Relaxed surfaces of BSb4Cu15S20 (I-4)

Miller indices refer to the conventional cell with roughly a = 11.9 Å, c = 10.6 Å. A slab's termination, or an adsorbate's site, needn't be the most stable one. Unless it was free, the lattice is the bulk crystal's, which may come from another functional.

A (122) slab (4 B, 60 Cu, 80 S and 16 Sb atoms), relaxed in r2SCAN with the first 80 atoms held:
160
Lattice="15.8856 0 0 -7.0949 24.9188 0 0 0 20.4354" pbc="T T F"
Sb -4.288 15.756 5.902
Sb 6.274 0.782 5.958
Sb 9.821 10.866 5.965
S 2.216 17.404 6.023
Sb -2.608 20.725 5.974
S 3.937 22.455 5.984
S 0.462 1.272 6.054
S 12.649 2.512 6.062
S 8.96 3.99 6.114
S 6.084 5.037 6.142
S -1.329 7.531 6.128
S -3.114 13.626 6.14
S 9.361 14.823 6.086
S -1.439 18.582 6.084
S -3.081 24.791 6.112
S 11.049 8.784 6.189
S 7.602 9.876 6.182
S 4.023 11.216 6.202
S -4.842 19.763 6.175
S 0.301 23.558 6.23
S 2.312 6.371 6.34
S 5.858 16.186 6.281
S 7.523 21.063 6.284
Cu 2.55 1.452 6.533
S 0.377 12.205 6.471
Cu 0.664 18.914 6.53
Cu 14.814 2.676 6.576
Cu 11.087 4 6.613
Cu 6.12 11.417 6.633
Cu 4.344 17.645 6.618
Cu 6.074 22.606 6.598
Cu 2.411 23.939 6.633
B 7.807 5.286 6.69
Cu 4.441 6.411 6.654
Cu 0.791 7.838 6.7
Cu 13.149 9.17 6.701
Cu -1.029 13.888 6.699
Cu 7.949 16.371 6.728
Cu 9.622 21.34 6.675
Cu 2.519 12.629 6.772
S 3.154 3.171 7.841
S 8.329 6.688 7.763
Cu -0.009 0.041 7.859
Cu 8.778 2.605 7.933
Cu 5.402 3.763 7.935
Cu 10.465 7.419 7.944
S -5.755 23.131 7.916
Cu 1.774 4.978 8.039
S 11.779 5.566 8.008
S 4.802 8.203 7.968
Cu 7.072 8.575 8.007
S 1.122 9.592 8.036
Cu 3.35 9.988 8.001
B 0 11.208 8.039
S 6.657 13.125 7.967
Cu -1.774 17.438 8.039
S 1.215 20.496 7.95
Sb 3.542 21.182 7.971
Cu -3.547 23.667 8.039
S 6.641 24.205 8.022
S 9.951 0.611 8.07
Sb 12.3 1.249 8.062
S -0.356 4.157 8.069
Sb -1.748 6.153 8.051
S -1.895 10.68 8.058
Cu -3.378 12.392 8.074
Cu 8.835 13.833 8.094
S 3.221 14.288 8.059
S -0.535 15.537 8.062
Sb 1.791 16.248 8.073
S -3.973 16.883 8.106
Cu 10.462 18.66 8.12
S 4.948 19.201 8.059
Cu 7.142 19.79 8.123
S 6.647 1.844 8.179
S 10.23 11.974 8.177
Cu 5.403 15.012 8.173
S -2.18 21.853 8.173
Cu 0.021 22.417 8.205
S 8.329 17.872 8.3
S 11.055 8.714 9.738
S 0.37 12.265 9.681
S 9.262 3.741 9.845
Cu 8.076 5.659 9.839
S 0.295 1.183 9.908
Sb 2.687 1.818 9.877
S 5.879 4.906 9.909
Cu -2.659 9.476 9.854
S 7.693 9.846 9.86
S 3.735 11.182 9.939
S -3.109 13.749 9.864
Cu -0.886 14.201 9.917
S 9.136 15.235 9.857
Cu 11.418 15.588 9.936
S 6.031 16.314 9.939
B 7.971 16.802 9.924
S -1.273 18.636 9.889
S -2.921 24.803 9.929
Cu 11.407 4.423 9.982
S 1.958 6.275 9.976
Sb 4.364 6.807 9.956
S -1.331 7.591 10.039
Cu 0.824 8.355 9.996
Cu 9.85 10.618 9.963
Sb 6.171 11.773 9.968
Cu 2.488 13.11 10.001
Cu 0.894 19.345 9.982
S -4.667 19.825 9.992
Cu -2.503 20.545 10.047
S 7.302 21.115 10.032
Sb -6.177 21.75 9.968
S 3.963 22.548 10.009
Cu 6.324 0.57 10.061
S 12.817 2.613 10.08
Cu -0.845 3.176 10.132
S 2.381 17.593 10.093
Cu 4.621 18.154 10.135
Cu 6.18 23.136 10.058
S 0.411 23.546 10.13
Cu 2.554 24.338 10.061
Cu 8.836 13.555 11.235
Cu 5.235 14.695 11.237
B -0.066 22.136 11.212
Cu 5.293 3.339 11.326
Cu 1.583 4.596 11.345
Cu 6.999 8.321 11.269
Cu -0.313 10.881 11.255
Cu 1.61 15.898 11.311
Cu 10.511 18.181 11.28
Cu 6.816 19.392 11.318
Cu 3.253 20.89 11.324
Cu -3.44 23.186 11.336
Cu 12.202 0.928 11.405
Cu 13.937 5.942 11.385
Cu 3.295 9.585 11.371
Cu 8.713 24.499 11.381
S 8.341 17.821 11.476
S 3.151 14.41 11.684
S 1.092 20.83 11.739
S 3.129 3.088 11.85
S 8.445 6.755 11.781
S 10.132 11.882 11.826
S 6.719 13.153 11.844
S -0.462 15.39 11.829
S -1.773 21.845 11.804
S 6.623 24.387 11.84
S 10.094 0.62 11.927
S -0.485 4.451 11.907
S 11.823 5.592 11.874
S 4.871 8.098 11.902
S 1.225 9.499 11.863
S -2.398 10.55 11.866
S -3.919 16.664 11.882
S 4.766 19.495 11.918
S -5.584 23.032 11.908
S 6.68 1.771 11.96
Sb 10.663 7.733 12
Sb 8.903 2.736 12.106
Sb -3.483 12.715 12.101
Sb -1.641 17.517 12.089

A (310) slab (3 B, 45 Cu, 60 S and 12 Sb atoms), relaxed in r2SCAN with the first 60 atoms held:
120
Lattice="10.6163 0 0 -5.3081 18.6846 0 0 0 24.0146" pbc="T T F"
Sb 5.518 0.005 5.707
Sb 5.547 7.5 5.794
Sb 0.224 11.13 5.754
Sb 5.452 15.02 5.787
S 3.921 1.857 5.864
S 3.945 5.65 5.891
S -1.346 12.999 5.918
S -1.356 9.247 5.977
S 3.965 9.37 5.964
S 3.864 13.181 6.033
S -1.358 16.831 5.958
S 9.552 2.187 6.085
S -1.102 5.256 6.105
S 3.902 16.895 6.095
Cu 4.941 3.742 6.424
Cu -0.392 7.326 6.514
Cu 4.953 11.291 6.475
Cu -0.422 14.91 6.547
Cu 10.249 0.121 6.57
B -0.251 3.727 6.676
Cu 2.646 1.859 7.719
S 1.265 3.73 7.724
Cu 2.643 5.595 7.726
Cu 8.034 1.828 7.755
S 6.737 3.724 7.76
Cu 8.014 5.63 7.785
S 1.438 7.491 7.821
Cu -2.63 9.33 7.837
Cu 2.688 9.393 7.827
S 6.817 11.289 7.754
S 6.657 0.024 7.92
Cu -2.472 13.19 7.88
Cu 2.532 13.197 7.881
Cu -2.487 16.721 7.922
Cu 2.535 16.731 7.904
S -3.812 18.611 7.851
S 6.659 7.458 8.028
S 1.327 11.227 7.977
S -3.932 14.951 7.97
S 1.126 14.964 8.178
Cu 0.016 3.786 9.627
S 3.863 1.7 9.702
Sb 5.276 3.681 9.728
S 3.868 5.656 9.693
Sb 5.34 11.245 9.706
S -1.129 13.336 9.747
Cu -0.016 18.549 9.713
S 9.255 1.958 9.767
S -1.44 5.554 9.831
Sb -0.032 7.53 9.797
S 3.946 9.253 9.757
S -1.446 9.511 9.823
Cu -0.016 11.346 9.811
S 3.872 13.182 9.751
B 0 14.948 9.762
Cu 5.308 14.948 9.762
S -1.129 16.559 9.778
S 3.872 16.713 9.773
Sb -5.276 18.65 9.818
Cu 5.324 7.425 9.897
S 1.132 14.932 11.385
S 6.684 0.005 11.549
S 1.423 3.795 11.5
Cu -2.487 13.098 11.536
S -3.841 14.937 11.51
Cu 2.685 1.894 11.639
S 1.416 11.155 11.588
Cu 2.531 13.158 11.59
Cu 2.526 16.709 11.612
Cu -2.494 16.775 11.561
Cu 8.005 1.874 11.657
S 6.683 3.74 11.743
Cu 2.761 5.67 11.668
Cu 7.878 5.695 11.704
Cu 2.777 9.303 11.689
Cu 7.876 9.263 11.709
S 6.738 11.262 11.708
S 1.362 7.489 11.78
S 6.467 7.479 11.828
S -3.849 18.638 11.786
S 4.2 5.843 13.414
B 5.322 7.463 13.433
S 4.242 9.11 13.4
S 3.971 12.903 13.397
S 3.96 16.894 13.433
S 9.318 1.725 13.527
S 3.985 2.096 13.513
Sb 0.048 3.786 13.53
S -1.328 13.171 13.49
Cu 0.199 14.937 13.488
Sb 5.364 14.898 13.495
S -1.342 16.711 13.505
Sb 5.337 0.035 13.57
S -1.397 5.775 13.577
S -1.417 9.198 13.588
Sb 0.068 11.176 13.616
Cu 5.46 3.913 13.709
Cu 5.475 11.044 13.659
Cu -5.128 18.659 13.748
Cu 0.108 7.499 13.767
Cu 7.422 5.523 14.836
Cu 2.478 5.808 14.8
Cu 2.605 9.49 14.822
Cu 2.337 13.472 14.756
Cu 2.293 16.367 14.767
Cu 7.429 9.325 14.874
Cu -2.974 13.066 14.943
Cu 7.644 1.71 14.974
Cu 2.344 1.914 14.966
S 6.374 7.429 15.013
Cu -2.99 16.865 14.965
S 1.508 3.916 15.429
S 1.577 7.666 15.409
S 6.752 3.604 15.506
S 6.689 11.227 15.519
S 1.613 11.361 15.451
S -3.958 14.96 15.514
S 1.463 18.431 15.464
S 1.449 0.056 15.562
S 0.988 14.89 15.612

A (310) slab with H2O added as an adsorbate (3 B, 45 Cu, 2 H, 1 O, 60 S and 12 Sb atoms), relaxed in r2SCAN with the first 60 atoms held:
123
Lattice="10.6163 0 0 -5.3081 18.6846 0 0 0 24.0146" pbc="T T F"
Sb 5.518 0.005 5.707
Sb 5.547 7.5 5.794
Sb 0.224 11.13 5.754
Sb 5.452 15.02 5.787
S 3.921 1.857 5.864
S 3.945 5.65 5.891
S -1.346 12.999 5.918
S -1.356 9.247 5.977
S 3.965 9.37 5.964
S 3.864 13.181 6.033
S -1.358 16.831 5.958
S 9.552 2.187 6.085
S -1.102 5.256 6.105
S 3.902 16.895 6.095
Cu 4.941 3.742 6.424
Cu -0.392 7.326 6.514
Cu 4.953 11.291 6.475
Cu -0.422 14.91 6.547
Cu 10.249 0.121 6.57
B -0.251 3.727 6.676
Cu 2.646 1.859 7.719
S 1.265 3.73 7.724
Cu 2.643 5.595 7.726
Cu 8.034 1.828 7.755
S 6.737 3.724 7.76
Cu 8.014 5.63 7.785
S 1.438 7.491 7.821
Cu -2.63 9.33 7.837
Cu 2.688 9.393 7.827
S 6.817 11.289 7.754
S 6.657 0.024 7.92
Cu -2.472 13.19 7.88
Cu 2.532 13.197 7.881
Cu -2.487 16.721 7.922
Cu 2.535 16.731 7.904
S -3.812 18.611 7.851
S 6.659 7.458 8.028
S 1.327 11.227 7.977
S -3.932 14.951 7.97
S 1.126 14.964 8.178
Cu 0.016 3.786 9.627
S 3.863 1.7 9.702
Sb 5.276 3.681 9.728
S 3.868 5.656 9.693
Sb 5.34 11.245 9.706
S -1.129 13.336 9.747
Cu -0.016 18.549 9.713
S 9.255 1.958 9.767
S -1.44 5.554 9.831
Sb -0.032 7.53 9.797
S 3.946 9.253 9.757
S -1.446 9.511 9.823
Cu -0.016 11.346 9.811
S 3.872 13.182 9.751
B 0 14.948 9.762
Cu 5.308 14.948 9.762
S -1.129 16.559 9.778
S 3.872 16.713 9.773
Sb -5.276 18.65 9.818
Cu 5.324 7.425 9.897
S 1.128 14.939 11.385
S 6.687 0.003 11.548
S 1.431 3.791 11.496
Cu -2.492 13.085 11.534
S -3.838 14.919 11.509
Cu 2.688 1.888 11.641
S 1.431 11.157 11.58
Cu 2.526 13.175 11.587
Cu 2.533 16.71 11.62
Cu -2.493 16.764 11.564
Cu 8.006 1.874 11.661
S 6.684 3.743 11.742
Cu 2.783 5.656 11.681
Cu 7.873 5.711 11.713
Cu 2.754 9.281 11.664
Cu 7.857 9.267 11.709
S 6.721 11.256 11.718
S 1.375 7.47 11.772
S 6.448 7.491 11.846
S -3.845 18.63 11.783
S 4.213 5.856 13.438
S 4.164 9.104 13.395
S 3.941 12.914 13.39
S 3.964 16.887 13.445
S 9.316 1.717 13.541
S 3.991 2.089 13.52
Sb 0.049 3.774 13.521
B 5.301 7.51 13.454
S -1.372 9.179 13.546
S -1.287 13.105 13.475
Cu 0.202 14.934 13.498
Sb 5.367 14.878 13.496
S -1.341 16.682 13.505
Sb 5.327 0.026 13.562
S -1.398 5.766 13.582
Cu 5.39 11.025 13.622
Sb 0.13 11.136 13.627
Cu 5.464 3.914 13.697
Cu 0.129 7.454 13.745
Cu -5.13 18.65 13.74
Cu 2.471 5.795 14.808
Cu 7.489 9.486 14.8
Cu 2.322 13.487 14.775
Cu 2.289 16.401 14.782
Cu 7.419 5.659 14.871
Cu -2.959 12.782 14.869
Cu 2.326 1.844 14.959
Cu 7.62 1.786 14.977
Cu -2.987 16.708 14.987
S 6.341 7.555 15.054
Cu 2.806 9.471 15.15
S 1.532 3.87 15.406
S 1.582 7.667 15.372
S 6.768 3.701 15.49
S 1.626 11.374 15.475
S -3.894 14.762 15.475
S 1.463 18.485 15.453
S -3.813 18.632 15.522
S 6.415 11.179 15.62
S 0.983 14.921 15.625
H 4.623 8.618 16.756
H 4.767 10.136 16.767
O 4.101 9.428 16.858

A (310) slab with H2O added as an adsorbate (3 B, 45 Cu, 2 H, 1 O, 60 S and 12 Sb atoms), relaxed in r2SCAN with the first 60 atoms held:
123
Lattice="10.6163 0 0 -5.3081 18.6846 0 0 0 24.0146" pbc="T T F"
S 0.98 14.891 5.907
S 1.429 0.042 5.957
S 6.776 3.617 6.034
S 6.695 11.222 6.011
S -3.962 14.946 5.988
S 1.476 3.895 6.115
S 1.54 7.655 6.116
S 1.586 11.361 6.064
S 1.454 18.443 6.054
S 6.384 7.439 6.452
Cu -2.995 16.851 6.546
Cu 7.646 1.711 6.553
Cu 2.325 1.895 6.568
Cu 7.462 9.326 6.649
Cu -2.965 13.064 6.58
Cu 7.447 5.544 6.681
Cu 2.445 5.797 6.708
Cu 2.573 9.482 6.671
Cu 2.277 16.374 6.75
Cu 2.324 13.465 6.761
Cu 5.454 3.903 7.808
Cu 0.127 7.493 7.811
Cu -5.156 18.658 7.765
Sb 5.322 0.033 7.947
Cu 5.478 11.06 7.868
Sb 0.07 11.169 7.919
S 9.306 1.729 8.018
S 3.976 2.094 8.009
Sb 0.042 3.788 8.033
S -1.399 5.778 7.986
B 5.313 7.469 8.021
S -1.408 9.191 7.969
S -1.324 13.169 8.037
Cu 0.2 14.937 8.035
Sb 5.339 14.898 7.998
S -1.352 16.704 8.013
S 4.199 5.843 8.054
S 4.239 9.117 8.064
S 3.958 12.898 8.123
S 3.938 16.894 8.092
S 6.437 7.489 9.627
S -3.863 18.624 9.715
S 6.67 3.732 9.795
Cu 2.796 5.665 9.814
Cu 7.808 5.701 9.838
S 1.436 7.485 9.781
Cu 2.809 9.297 9.788
Cu 7.82 9.272 9.824
S 6.748 11.28 9.833
Cu 2.654 1.868 9.884
Cu 7.962 1.868 9.884
S 1.44 11.142 9.935
Cu 2.512 13.15 9.944
Cu 2.5 16.72 9.93
S 6.67 0.005 9.973
Cu -2.5 13.125 9.98
S -3.872 14.936 9.987
Cu -2.512 16.756 9.954
S 1.446 3.797 10.053
S 1.129 14.932 10.141
Cu 5.326 7.444 11.632
S -1.458 5.56 11.685
Sb -0.015 7.521 11.723
S -1.443 9.499 11.682
Cu -0.018 11.34 11.736
B -0.02 14.942 11.732
S 3.864 16.71 11.736
Sb -5.273 18.664 11.707
S 3.866 1.7 11.823
S 9.227 1.96 11.753
Sb 5.304 3.675 11.806
Cu 0.003 3.783 11.828
S 3.888 5.655 11.821
S 3.92 9.247 11.771
Sb 5.328 11.244 11.8
S 3.851 13.197 11.769
S -1.137 13.328 11.776
Cu 5.293 14.949 11.769
S -1.157 16.55 11.76
Cu -0.052 18.535 11.805
S 1.117 14.965 13.321
S 6.654 7.458 13.498
S 6.642 0.029 13.592
S 1.326 11.217 13.557
Cu -2.484 13.176 13.628
Cu 2.514 13.201 13.62
S -3.939 14.946 13.555
Cu -2.509 16.727 13.604
Cu 2.518 16.732 13.582
Cu 8.015 5.634 13.738
S 1.443 7.479 13.704
Cu -2.632 9.326 13.665
Cu 2.684 9.384 13.708
S -3.82 18.615 13.681
Cu 8.03 1.822 13.772
Cu 2.633 1.869 13.792
S 1.244 3.729 13.76
S 6.743 3.727 13.783
Cu 2.647 5.579 13.778
S 6.807 11.28 13.755
B -0.255 3.727 14.831
Cu 10.232 0.129 14.946
Cu -0.393 7.328 15.002
Cu 4.955 11.26 15.04
Cu 4.932 3.737 15.096
Cu -0.136 14.92 15.225
S 9.546 2.195 15.44
S -1.097 5.257 15.414
S 3.884 16.887 15.42
S -1.372 9.242 15.537
S -1.313 13.03 15.548
S 3.869 13.165 15.473
S -1.328 16.804 15.519
S 3.932 5.643 15.627
S 3.952 9.358 15.577
S 3.896 1.862 15.656
Sb 5.537 7.488 15.731
Sb 5.462 15.019 15.728
Sb 5.489 0.009 15.802
Sb 0.196 11.13 15.77
H 2.043 14.241 16.613
H 2.014 15.756 16.575
O 1.435 14.991 16.728

A (310) slab (3 B, 45 Cu, 60 S and 12 Sb atoms), relaxed in r2SCAN with the first 60 atoms held:
120
Lattice="10.6163 0 0 -5.3081 18.6846 0 0 0 24.0146" pbc="T T F"
Sb 5.518 0.005 5.707
Sb 5.547 7.5 5.794
Sb 0.224 11.13 5.754
Sb 5.452 15.02 5.787
S 3.921 1.857 5.864
S 3.945 5.65 5.891
S -1.346 12.999 5.918
S -1.356 9.247 5.977
S 3.965 9.37 5.964
S 3.864 13.181 6.033
S -1.358 16.831 5.958
S 9.552 2.187 6.085
S -1.102 5.256 6.105
S 3.902 16.895 6.095
Cu 4.941 3.742 6.424
Cu -0.392 7.326 6.514
Cu 4.953 11.291 6.475
Cu -0.422 14.91 6.547
Cu 10.249 0.121 6.57
B -0.251 3.727 6.676
Cu 2.646 1.859 7.719
S 1.265 3.73 7.724
Cu 2.643 5.595 7.726
Cu 8.034 1.828 7.755
S 6.737 3.724 7.76
Cu 8.014 5.63 7.785
S 1.438 7.491 7.821
Cu -2.63 9.33 7.837
Cu 2.688 9.393 7.827
S 6.817 11.289 7.754
S 6.657 0.024 7.92
Cu -2.472 13.19 7.88
Cu 2.532 13.197 7.881
Cu -2.487 16.721 7.922
Cu 2.535 16.731 7.904
S -3.812 18.611 7.851
S 6.659 7.458 8.028
S 1.327 11.227 7.977
S -3.932 14.951 7.97
S 1.126 14.964 8.178
Cu 0.016 3.786 9.627
S 3.863 1.7 9.702
Sb 5.276 3.681 9.728
S 3.868 5.656 9.693
Sb 5.34 11.245 9.706
S -1.129 13.336 9.747
Cu -0.016 18.549 9.713
S 9.255 1.958 9.767
S -1.44 5.554 9.831
Sb -0.032 7.53 9.797
S 3.946 9.253 9.757
S -1.446 9.511 9.823
Cu -0.016 11.346 9.811
S 3.872 13.182 9.751
B 0 14.948 9.762
Cu 5.308 14.948 9.762
S -1.129 16.559 9.778
S 3.872 16.713 9.773
Sb -5.276 18.65 9.818
Cu 5.324 7.425 9.897
S 1.12 14.937 11.391
S 6.687 0 11.55
S 1.44 3.797 11.496
Cu -2.496 13.092 11.53
S -3.842 14.921 11.506
Cu 2.69 1.888 11.643
S 1.423 11.153 11.575
Cu 2.514 13.171 11.578
Cu 2.533 16.707 11.62
Cu -2.493 16.763 11.564
Cu 8.01 1.87 11.664
S 6.689 3.74 11.743
Cu 2.795 5.666 11.694
Cu 7.887 5.705 11.719
Cu 2.757 9.285 11.669
Cu 7.867 9.265 11.709
S 6.727 11.255 11.713
S 1.368 7.472 11.779
S 6.465 7.486 11.836
S -3.844 18.629 11.784
S 4.237 5.873 13.447
S 4.202 9.116 13.378
S 3.936 12.919 13.369
S 9.321 1.71 13.547
S 3.995 2.085 13.524
Sb 0.057 3.764 13.519
B 5.338 7.521 13.453
S -1.338 13.095 13.503
Cu 0.194 14.929 13.504
Sb 5.368 14.874 13.494
S -1.34 16.674 13.504
S 3.955 16.88 13.455
Sb 5.323 0.022 13.561
S -1.375 5.765 13.584
S -1.39 9.176 13.572
Sb 0.096 11.144 13.605
Cu 5.402 11.055 13.622
Cu 5.473 3.916 13.693
Cu -5.131 18.637 13.74
Cu 0.146 7.465 13.786
Cu 2.498 5.761 14.815
Cu 7.477 9.61 14.826
Cu -3.023 12.558 14.84
Cu 2.319 13.485 14.752
Cu 2.281 16.41 14.797
Cu 7.443 5.699 14.871
Cu 2.594 9.459 14.851
Cu 2.324 1.788 14.957
Cu 7.616 1.807 14.975
S 6.384 7.6 15.041
Cu -2.985 16.622 14.993
S 1.55 3.831 15.398
S 1.602 7.622 15.434
S 1.627 11.358 15.449
S -3.87 14.651 15.447
S 6.788 3.734 15.48
S 1.457 18.501 15.452
S -3.799 18.563 15.51
S 0.985 14.907 15.625
S 6.245 11.133 15.705

A (310) slab with NH3 added as an adsorbate (3 B, 45 Cu, 3 H, 1 N, 60 S and 12 Sb atoms), relaxed in r2SCAN with the first 60 atoms held:
124
Lattice="10.6163 0 0 -5.3081 18.6846 0 0 0 24.0146" pbc="T T F"
S 0.98 14.891 5.907
S 1.429 0.042 5.957
S 6.776 3.617 6.034
S 6.695 11.222 6.011
S -3.962 14.946 5.988
S 1.476 3.895 6.115
S 1.54 7.655 6.116
S 1.586 11.361 6.064
S 1.454 18.443 6.054
S 6.384 7.439 6.452
Cu -2.995 16.851 6.546
Cu 7.646 1.711 6.553
Cu 2.325 1.895 6.568
Cu 7.462 9.326 6.649
Cu -2.965 13.064 6.58
Cu 7.447 5.544 6.681
Cu 2.445 5.797 6.708
Cu 2.573 9.482 6.671
Cu 2.277 16.374 6.75
Cu 2.324 13.465 6.761
Cu 5.454 3.903 7.808
Cu 0.127 7.493 7.811
Cu -5.156 18.658 7.765
Sb 5.322 0.033 7.947
Cu 5.478 11.06 7.868
Sb 0.07 11.169 7.919
S 9.306 1.729 8.018
S 3.976 2.094 8.009
Sb 0.042 3.788 8.033
S -1.399 5.778 7.986
B 5.313 7.469 8.021
S -1.408 9.191 7.969
S -1.324 13.169 8.037
Cu 0.2 14.937 8.035
Sb 5.339 14.898 7.998
S -1.352 16.704 8.013
S 4.199 5.843 8.054
S 4.239 9.117 8.064
S 3.958 12.898 8.123
S 3.938 16.894 8.092
S 6.437 7.489 9.627
S -3.863 18.624 9.715
S 6.67 3.732 9.795
Cu 2.796 5.665 9.814
Cu 7.808 5.701 9.838
S 1.436 7.485 9.781
Cu 2.809 9.297 9.788
Cu 7.82 9.272 9.824
S 6.748 11.28 9.833
Cu 2.654 1.868 9.884
Cu 7.962 1.868 9.884
S 1.44 11.142 9.935
Cu 2.512 13.15 9.944
Cu 2.5 16.72 9.93
S 6.67 0.005 9.973
Cu -2.5 13.125 9.98
S -3.872 14.936 9.987
Cu -2.512 16.756 9.954
S 1.446 3.797 10.053
S 1.129 14.932 10.141
Cu 5.344 7.453 11.639
S -1.465 5.563 11.69
Sb -0.015 7.517 11.723
S -1.448 9.493 11.691
Cu -0.028 11.336 11.734
B -0.015 14.944 11.727
S 3.856 16.713 11.748
Sb -5.273 18.659 11.708
S 3.883 1.696 11.802
S 9.221 1.952 11.761
Sb 5.321 3.674 11.818
Cu -0.023 3.78 11.815
S 3.908 5.658 11.801
S 3.924 9.249 11.773
Sb 5.325 11.249 11.8
S 3.845 13.199 11.776
S -1.14 13.33 11.778
Cu 5.288 14.952 11.769
S -1.159 16.551 11.762
Cu -0.039 18.529 11.812
S 1.11 14.967 13.328
S 6.669 7.431 13.512
S 6.65 0.048 13.605
S 1.32 11.22 13.555
Cu -2.486 13.19 13.642
Cu 2.51 13.2 13.642
S -3.949 14.946 13.557
Cu -2.511 16.72 13.62
Cu 2.513 16.739 13.612
Cu 2.64 1.902 13.742
S 1.226 3.725 13.688
Cu 2.651 5.537 13.728
S 1.442 7.46 13.707
Cu -2.635 9.321 13.683
Cu 2.673 9.376 13.704
S -3.816 18.626 13.682
Cu 8.087 1.834 13.824
S 6.791 3.725 13.794
Cu 8.078 5.617 13.788
S 6.805 11.278 13.753
Cu 10.255 0.096 14.988
Cu -0.374 7.341 15.045
Cu 4.947 11.281 15.037
Cu -0.434 14.914 14.962
Cu 4.964 3.739 15.067
B 0.059 3.727 15.226
S 3.885 16.874 15.428
S 9.57 2.153 15.483
S -1.078 5.28 15.463
S -1.361 9.258 15.548
S 3.844 13.162 15.488
S 3.895 1.872 15.632
S 3.919 5.629 15.609
S 3.958 9.361 15.566
S -1.363 13.008 15.607
S -1.37 16.832 15.581
Sb 5.534 7.494 15.73
Sb 5.433 15 15.735
Sb 5.503 0.002 15.809
Sb 0.213 11.145 15.773
H 1.679 2.926 16.474
N 1.059 3.744 16.485
H 1.665 4.571 16.467
H 0.533 3.743 17.356

A (310) slab with NH3 added as an adsorbate (3 B, 45 Cu, 3 H, 1 N, 60 S and 12 Sb atoms), relaxed in r2SCAN with the first 60 atoms held:
124
Lattice="10.6163 0 0 -5.3081 18.6846 0 0 0 24.0146" pbc="T T F"
Sb 5.518 0.005 5.707
Sb 5.547 7.5 5.794
Sb 0.224 11.13 5.754
Sb 5.452 15.02 5.787
S 3.921 1.857 5.864
S 3.945 5.65 5.891
S -1.346 12.999 5.918
S -1.356 9.247 5.977
S 3.965 9.37 5.964
S 3.864 13.181 6.033
S -1.358 16.831 5.958
S 9.552 2.187 6.085
S -1.102 5.256 6.105
S 3.902 16.895 6.095
Cu 4.941 3.742 6.424
Cu -0.392 7.326 6.514
Cu 4.953 11.291 6.475
Cu -0.422 14.91 6.547
Cu 10.249 0.121 6.57
B -0.251 3.727 6.676
Cu 2.646 1.859 7.719
S 1.265 3.73 7.724
Cu 2.643 5.595 7.726
Cu 8.034 1.828 7.755
S 6.737 3.724 7.76
Cu 8.014 5.63 7.785
S 1.438 7.491 7.821
Cu -2.63 9.33 7.837
Cu 2.688 9.393 7.827
S 6.817 11.289 7.754
S 6.657 0.024 7.92
Cu -2.472 13.19 7.88
Cu 2.532 13.197 7.881
Cu -2.487 16.721 7.922
Cu 2.535 16.731 7.904
S -3.812 18.611 7.851
S 6.659 7.458 8.028
S 1.327 11.227 7.977
S -3.932 14.951 7.97
S 1.126 14.964 8.178
Cu 0.016 3.786 9.627
S 3.863 1.7 9.702
Sb 5.276 3.681 9.728
S 3.868 5.656 9.693
Sb 5.34 11.245 9.706
S -1.129 13.336 9.747
Cu -0.016 18.549 9.713
S 9.255 1.958 9.767
S -1.44 5.554 9.831
Sb -0.032 7.53 9.797
S 3.946 9.253 9.757
S -1.446 9.511 9.823
Cu -0.016 11.346 9.811
S 3.872 13.182 9.751
B 0 14.948 9.762
Cu 5.308 14.948 9.762
S -1.129 16.559 9.778
S 3.872 16.713 9.773
Sb -5.276 18.65 9.818
Cu 5.324 7.425 9.897
S 1.129 14.926 11.388
S 6.702 0.007 11.536
S 1.43 3.784 11.49
Cu -2.484 13.106 11.541
S -3.839 14.95 11.508
Cu 2.671 1.879 11.64
Cu 7.996 1.893 11.648
S 1.42 11.155 11.586
Cu 2.538 13.154 11.598
Cu 2.524 16.695 11.612
Cu -2.497 16.783 11.567
S 6.679 3.745 11.744
Cu 2.756 5.663 11.664
Cu 7.877 5.7 11.708
Cu 2.785 9.302 11.698
Cu 7.88 9.264 11.714
S 6.744 11.266 11.704
S 1.363 7.491 11.779
S 6.467 7.483 11.83
S -3.874 18.638 11.803
S 4.203 5.852 13.403
B 5.327 7.469 13.439
S 4.243 9.113 13.424
S 3.977 12.901 13.407
S 3.939 16.889 13.428
S 9.226 1.766 13.543
S 4.012 2.068 13.5
Sb 0.032 3.756 13.505
S -1.323 13.189 13.491
Cu 0.211 14.931 13.501
Sb 5.368 14.918 13.495
S -1.313 16.758 13.507
Sb 5.4 0.05 13.573
S -1.397 5.763 13.584
S -1.41 9.189 13.594
Sb 0.057 11.174 13.608
Cu 5.461 3.949 13.686
Cu 5.482 11.053 13.655
Cu 0.098 0.016 13.75
Cu 0.11 7.483 13.765
Cu 2.497 5.652 14.799
Cu 2.554 9.383 14.828
Cu 2.335 13.418 14.771
Cu 2.277 16.363 14.777
Cu 2.363 1.634 14.878
Cu 7.427 5.5 14.853
Cu 7.412 9.357 14.865
Cu -2.981 17.171 14.888
S 6.393 7.433 15.016
Cu -2.985 13.19 14.952
Cu 7.954 1.723 15.422
S 1.526 3.74 15.386
S 1.584 7.525 15.407
S 1.605 11.29 15.44
S 6.717 3.574 15.468
S 6.743 11.3 15.481
S -3.883 15.14 15.451
S 1.498 18.453 15.469
S 0.999 14.862 15.623
S 1.144 0.082 15.743
H 9.985 1.207 16.977
N 9.16 1.796 17.106
H 9.49 2.741 17.267
H 8.691 1.496 17.953
